Relaxed structures: Ti(0001) on HfC(110) (rock salt structure)

The metal film is strained to fit the substrate, and the learned potential PET-MAD placed it. DFT then relaxed the substrate's upper half and the film's two nearest planes, with the rest of the film rigid.

The strained film alone (40 Ti atoms), relaxed in r2SCAN+rVV10:
40
Lattice="3.2741 4.6302 0 -9.8222 9.2605 0 0 0 26.6744" pbc="T T F"
Ti -0.919 2.989 14.31
Ti 0.715 5.275 14.328
Ti -2.214 5.684 14.306
Ti -5.152 6.166 14.292
Ti -4.828 11.255 14.288
Ti -7.773 11.734 14.296
Ti -0.612 8.072 14.352
Ti -3.572 8.539 14.359
Ti -6.521 9.008 14.373
Ti -9.456 9.458 14.369
Ti 0.807 3.537 16.445
Ti -0.563 6.316 16.448
Ti -3.484 6.765 16.432
Ti -6.409 7.23 16.426
Ti -6.066 12.319 16.424
Ti -0.902 1.263 16.47
Ti -2.165 3.999 16.458
Ti -1.863 9.109 16.473
Ti -4.816 9.588 16.48
Ti -7.774 10.067 16.481
Ti -1.025 3.005 18.829
Ti 0.612 5.32 18.829
Ti -2.334 5.783 18.829
Ti -5.281 6.246 18.829
Ti -0.697 8.098 18.829
Ti -3.644 8.562 18.829
Ti -6.591 9.025 18.829
Ti -9.537 9.488 18.829
Ti -4.954 11.34 18.829
Ti -7.9 11.803 18.829
Ti -1.134 1.307 21.142
Ti 0.503 3.623 21.142
Ti -2.443 4.086 21.142
Ti -0.806 6.401 21.142
Ti -3.753 6.864 21.142
Ti -6.7 7.327 21.142
Ti -2.116 9.179 21.142
Ti -5.063 9.642 21.142
Ti -8.009 10.105 21.142
Ti -6.372 12.42 21.142

The substrate's slab alone (25 C and 25 Hf atoms), relaxed in r2SCAN+rVV10:
50
Lattice="3.2741 4.6302 0 -9.8222 9.2605 0 0 0 26.6744" pbc="T T F"
C 0 2.315 5.5
C -6.548 6.945 5.5
C -3.274 6.945 5.5
C 0 6.945 5.5
C -6.548 11.575 5.5
Hf 0 0.001 5.58
Hf -3.274 4.631 5.58
Hf 0 4.631 5.58
Hf -6.548 9.261 5.58
Hf -3.274 9.261 5.58
C -4.912 4.631 7.022
C -1.637 4.631 7.022
C 1.637 4.631 7.022
C -8.186 9.261 7.022
C -4.912 9.261 7.022
Hf -1.637 2.316 7.056
Hf 1.637 2.316 7.056
Hf -4.911 6.946 7.056
Hf -1.637 6.946 7.056
Hf -4.911 11.576 7.056
Hf 0 0 8.716
C 0 2.315 8.716
Hf -3.274 4.63 8.716
Hf 0 4.63 8.716
C -6.548 6.945 8.716
C -3.274 6.945 8.716
C 0 6.945 8.716
Hf -6.548 9.261 8.716
Hf -3.274 9.261 8.716
C -6.548 11.576 8.716
Hf -1.637 2.316 10.376
Hf 1.637 2.316 10.376
C -4.911 4.631 10.41
C -1.637 4.631 10.41
C 1.637 4.631 10.41
Hf -4.912 6.946 10.376
Hf -1.637 6.946 10.376
C -8.185 9.262 10.41
C -4.911 9.262 10.41
Hf -4.912 11.576 10.376
Hf 0 0.001 11.851
C 0 2.315 11.931
Hf -3.274 4.631 11.851
Hf 0 4.631 11.851
C -6.548 6.945 11.931
C -3.274 6.945 11.931
C 0 6.945 11.931
Hf -6.548 9.262 11.851
Hf -3.274 9.262 11.851
C -6.548 11.575 11.931

The strained film alone (40 Ti atoms), relaxed in r2SCAN+rVV10:
40
Lattice="3.2741 4.6302 0 -9.8222 9.2605 0 0 0 26.6744" pbc="T T F"
Ti -0.465 2.98 14.241
Ti -3.412 3.443 14.241
Ti 1.172 5.295 14.241
Ti -1.774 5.758 14.241
Ti -4.721 6.221 14.241
Ti -3.084 8.536 14.241
Ti -6.031 8.999 14.241
Ti -8.978 9.462 14.241
Ti -4.394 11.314 14.241
Ti -7.34 11.777 14.241
Ti -0.414 1.249 16.363
Ti 1.223 3.564 16.363
Ti -1.724 4.027 16.363
Ti -4.671 4.49 16.363
Ti -0.087 6.342 16.363
Ti -3.033 6.805 16.363
Ti -5.98 7.268 16.363
Ti -4.343 9.583 16.363
Ti -7.29 10.046 16.363
Ti -5.653 12.361 16.363
Ti -0.578 3.046 18.733
Ti -3.525 3.509 18.733
Ti 1.059 5.361 18.733
Ti -1.888 5.824 18.733
Ti -4.835 6.287 18.733
Ti -3.198 8.603 18.733
Ti -6.144 9.066 18.733
Ti -9.091 9.529 18.733
Ti -4.507 11.381 18.733
Ti -7.454 11.844 18.733
Ti -0.688 1.348 21.047
Ti 0.949 3.664 21.047
Ti -1.997 4.127 21.047
Ti -0.36 6.442 21.047
Ti -3.307 6.905 21.047
Ti -6.253 7.368 21.047
Ti -1.67 9.22 21.047
Ti -4.616 9.683 21.047
Ti -7.563 10.146 21.047
Ti -5.926 12.461 21.047
